Relaxed surfaces of TlKAl2As4S10 (P1)

Miller indices refer to the conventional cell with roughly a = 11.7 Å, b = 6.6 Å, c = 6.3 Å, alpha = 94.4°, beta = 105.3°, gamma = 99.1°. A slab's termination, or an adsorbate's site, needn't be the most stable one. Unless it was free, the lattice is the bulk crystal's, which may come from another functional.

A (010) slab (8 Al, 16 As, 4 K, 40 S and 4 Tl atoms), relaxed in r2SCAN with the first 28 atoms held:
72
Lattice="11.712 0 0 -3.35 12.2394 0 0 0 28.4853" pbc="T T F"
S 2.554 0.616 12.404
S 8.426 0.639 12.423
S 0.879 6.736 12.404
S 6.751 6.759 12.423
As 2.557 2.768 13.177
As 8.458 2.796 13.171
S 0.376 3.362 13.172
S 6.27 3.35 13.211
As 0.882 8.887 13.177
As 6.783 8.916 13.171
S -1.299 9.481 13.172
S 4.595 9.47 13.211
Tl 11.493 0.13 13.744
Tl 9.818 6.25 13.744
K 4.22 6.045 14.243
K 2.545 12.165 14.243
S 1.436 5.674 15.958
S 7.256 5.664 15.996
S -0.239 11.793 15.958
S 5.581 11.783 15.996
As 3.185 1.7 16.647
As 1.51 7.82 16.647
As 9.057 1.696 16.659
S 0.957 2.09 16.683
S 6.834 2.112 16.691
As 7.382 7.815 16.659
S -0.718 8.21 16.683
S 5.159 8.231 16.691
K 3.184 4.945 8.438
S 0.253 4.868 9.52
S 6.167 4.858 9.547
S -1.336 10.978 9.514
S 4.494 10.981 9.542
As 1.996 0.865 10.161
As 7.875 0.881 10.162
S -0.232 1.269 10.243
S 5.649 1.316 10.205
As 0.288 7.03 10.181
As 6.231 7.025 10.185
S 4.004 7.462 10.217
S -1.92 7.413 10.267
Al -0.428 3.351 11.061
Al 5.501 3.353 11.112
Al -2.087 9.526 11.055
Al 3.781 9.542 11.106
S 9.133 3.987 11.402
S 7.456 10.106 11.4
S 3.347 4.012 11.492
S 1.613 10.111 11.464
Al 0.764 4.189 17.515
Al -0.904 10.303 17.527
Al 6.604 4.2 17.575
Al 4.966 10.277 17.576
S 10.273 4.707 17.734
S 4.413 4.703 17.8
S 2.762 10.78 17.814
S 8.615 10.815 17.798
S 3.639 1.429 18.894
S 9.568 1.455 18.911
S 2.022 7.491 18.86
S 7.766 7.55 18.92
As 3.715 3.63 19.613
As 9.629 3.628 19.602
S 1.525 4.183 19.645
As 2.083 9.626 19.616
As 7.904 9.692 19.641
S -0.094 10.286 19.643
S 7.45 4.185 19.681
Tl -0.963 7.085 19.71
S 5.768 10.387 19.676
Tl 0.758 0.887 19.785
K 6.645 0.962 19.786

A (010) slab (4 Al, 8 As, 2 K, 20 S and 2 Tl atoms), relaxed in r2SCAN with the first 10 atoms held:
36
Lattice="6.3448 0 0 3.0919 11.2965 0 0 0 27.9868" pbc="T T F"
S 6.425 2.626 12.404
S 7.953 8.296 12.423
S 3.202 1.25 13.172
As 4.35 3.197 13.177
S 4.769 6.932 13.211
As 5.881 8.896 13.171
Tl 9.253 11.12 13.744
K 1.628 5.666 14.243
S 1.252 2.883 15.958
S 2.798 8.494 15.996
K 2.384 4.391 8.528
S 1.704 1.533 9.507
S 3.266 7.258 9.527
S 6.501 5.914 10.113
S 5.011 0.147 10.172
As 5.993 2.166 10.188
As 7.56 7.946 10.186
Al 2.972 0.478 11.075
Al 4.507 6.229 11.124
S 4.951 9.826 11.344
S 3.388 4.274 11.445
S 6.068 7.173 16.6
S 4.584 1.484 16.701
As 5.56 3.555 16.665
As 7.101 9.181 16.665
Al 2.513 1.85 17.547
Al 4.061 7.482 17.592
S 2.997 5.501 17.762
S 4.544 11.161 17.753
S 5.982 3.945 18.85
S 7.469 9.466 18.894
S 2.747 2.624 19.645
As 3.89 4.589 19.588
As 5.427 10.176 19.606
Tl 5.631 0.938 19.741
S 4.209 8.314 19.666

A (110) slab (6 Al, 12 As, 3 K, 30 S and 3 Tl atoms), relaxed in r2SCAN with the first 27 atoms held:
54
Lattice="6.3448 0 0 2.638 14.177 0 0 0 32.0687" pbc="T T F"
Al 5.604 13.238 12.454
S 6.425 1.567 12.679
K 1.628 5.111 12.93
As 4.35 2.427 13.107
S 2.798 8.426 13.201
As 7.1 9.343 13.477
S 4.486 11.636 13.606
S 3.202 0.692 13.99
S 6.112 7.547 14.433
Al 4.067 8.249 15.076
Tl 8.799 13.86 15.149
S 7.499 10.744 15.26
S 1.252 3.415 15.725
As 5.427 11.62 15.653
As 5.546 4.298 16.048
S 2.93 6.667 16.234
S 4.315 9.89 16.584
S 4.582 2.493 17.012
Al 2.512 3.184 17.604
S 5.971 5.689 17.828
K 7.519 9.233 18.079
As 3.896 6.549 18.256
S 2.344 12.549 18.351
As 6.646 13.466 18.627
S 1.394 1.582 18.755
S 2.748 4.814 19.139
S 5.658 11.669 19.582
S 3.269 4.51 8.058
As 1.183 5.359 8.297
K 2.38 1.463 8.399
S 5.019 8.039 8.881
S 6.458 3.504 9.107
Al 4.497 4.262 9.964
Tl 2.827 9.467 10.131
S 1.605 6.574 10.163
S 4.34 13.459 10.571
As 5.916 7.547 10.769
As 5.992 0.166 10.903
S 3.399 2.588 11.07
S 4.831 5.694 11.616
S 7.649 12.535 11.813
Tl 5.639 3.568 20.144
Al 3.621 12.387 20.226
S 4.378 0.615 20.45
As 2.328 1.518 20.826
S 7.033 7.658 20.917
As 5.162 8.887 21.187
S 2.536 10.846 21.602
S 3.743 14.055 21.711
S 3.9 7.145 21.776
Al 2.225 8.542 22.229
S 5.587 9.935 23.168
As 3.574 10.859 23.674
S 2.311 9.141 24.368
